Relaxed point defects in Li2Si2O5 (Pbcn)

Each is one defect in a periodic cell, named by the atoms that it adds and removes. Nearby atoms may have rearranged, and its site needn't be the most stable one. Unless it was free, the lattice is the bulk crystal's, which may come from another functional.

One Si vacancy (Li32O80Si31), relaxed in r2SCAN:
143
Lattice="5.6589 -9.5783 0 5.6589 9.5783 0 11.3177 0 14.6411" pbc="T T T"
Li 8.966 -3.404 0.734
Li 3.366 -3.26 0.73
Li 10.775 -1.503 0.716
Li 8.775 1.429 0.679
Li 5.108 -5.665 0.82
Li 5.05 -0.929 0.758
Li 3.298 1.576 0.775
Li 5.022 3.861 0.754
O 8.932 -1.272 0.934
O 8.888 3.299 0.939
O 5.197 -3.666 0.95
O 3.145 -1.285 0.994
O 5.163 1.024 0.994
O 3.2 3.47 1.002
O 5.203 5.839 0.98
O 7.278 -8.967 1.978
O 6.336 -6.183 1.997
O 7.703 -3.966 2.035
O 6.494 -1.667 1.99
O 7.597 0.698 2.029
O 6.479 3.069 2.032
O 7.644 5.406 1.969
Si 7.802 -5.67 2.148
Si 6.202 -3.306 2.132
Si 7.945 -0.918 2.133
Si 7.966 3.794 2.13
O 6.456 7.746 2.123
Si 6.129 1.464 2.171
Si 6.182 6.135 2.198
Si 7.838 8.609 2.206
O 11.69 0.795 2.655
O 8.48 -5.965 3.62
O 5.647 -3.554 3.627
O 8.529 -1.263 3.595
O 8.52 3.521 3.613
O 11.339 -3.805 3.68
O 5.608 1.141 3.658
O 8.485 8.387 3.654
O 12.046 0.953 4.048
Si 8.988 -5.713 5.109
Si 9.11 -0.937 5.063
O 9.501 0.668 5.077
Si 9.087 3.818 5.092
Si 10.797 6.272 5.123
Si 10.809 -3.385 5.154
O 10.536 -1.759 5.226
Si 14.657 -0.914 5.162
Si 5.108 1.477 5.156
Si 10.941 1.456 5.194
O 10.559 3.052 5.186
O 10.452 -6.494 5.279
O 9.336 -4.104 5.315
O 14.983 0.688 5.335
O 9.372 5.435 5.265
O 10.444 7.876 5.3
O 11.773 -3.818 6.334
O 13.689 -1.4 6.317
O 8.139 -1.3 6.266
O 6.102 1.029 6.308
O 8.129 3.345 6.264
O 13.707 3.404 6.306
O 11.773 5.837 6.297
Li 7.957 -3.282 6.534
Li 13.613 -3.339 6.549
Li 6.243 -0.908 6.537
O 11.734 1.044 6.499
Li 7.968 1.425 6.509
Li 11.896 3.899 6.544
Li 11.909 -5.755 6.552
Li 11.872 -0.922 6.613
Li 13.6 1.498 6.593
Li 9.046 -1.46 8.047
Li 14.704 -1.474 8.046
Li 16.418 0.933 8.049
Li 9.054 3.303 8.016
Li 14.697 3.336 8.038
Li 10.769 5.721 8.035
Li 10.756 -3.879 8.053
Li 10.751 0.917 8.136
O 10.882 -5.802 8.314
O 8.901 -3.398 8.293
O 14.584 -3.401 8.299
O 16.551 -0.999 8.297
O 8.906 1.372 8.269
O 14.579 1.406 8.317
O 10.893 3.788 8.279
O 10.865 -1.012 8.369
O 13.306 -5.478 9.32
O 12.166 -3.081 9.347
O 7.64 -0.682 9.348
O 13.305 -0.676 9.335
O 12.161 -7.868 9.353
O 12.157 1.716 9.368
O 13.283 4.115 9.373
O 12.155 6.507 9.356
Si 11.85 -6.253 9.482
Si 13.62 -3.866 9.467
Si 11.863 -1.47 9.509
Si 17.499 -1.458 9.479
Si 7.956 0.931 9.456
Si 13.613 0.939 9.48
Si 11.828 3.328 9.473
Si 13.61 5.727 9.478
O 14.198 -8.311 10.928
O 11.225 3.61 10.944
O 14.14 -3.553 10.961
O 11.4 -1.158 11.03
O 16.959 -1.143 10.967
O 14.143 1.244 10.973
O 17 3.647 10.98
O 14.178 6.05 10.957
Si 20.312 0.931 12.433
Si 16.406 -6.231 12.461
Si 14.655 -3.841 12.46
Si 16.429 -1.459 12.458
Si 10.774 -1.45 12.484
Si 14.686 0.946 12.458
Si 16.442 3.337 12.463
Si 14.672 5.73 12.459
O 14.949 -5.457 12.612
O 16.111 -3.069 12.589
O 14.977 -0.671 12.6
O 16.137 1.722 12.588
O 14.993 4.121 12.593
O 16.127 6.519 12.636
O 14.973 8.899 12.551
O 16.095 -7.853 12.675
O 17.395 -5.76 13.592
O 13.689 -3.352 13.621
O 19.357 -3.381 13.616
O 17.381 -0.996 13.634
O 13.727 1.41 13.631
O 19.308 1.367 13.58
O 17.393 3.787 13.649
O 11.675 -0.955 13.707
Li 11.962 0.948 13.755
Li 17.508 -3.854 13.895
Li 19.216 -1.462 13.867
Li 13.568 -1.421 13.884
Li 17.466 0.92 13.887
Li 19.228 3.316 13.852
Li 17.536 5.68 13.886
Li 13.539 3.359 13.964
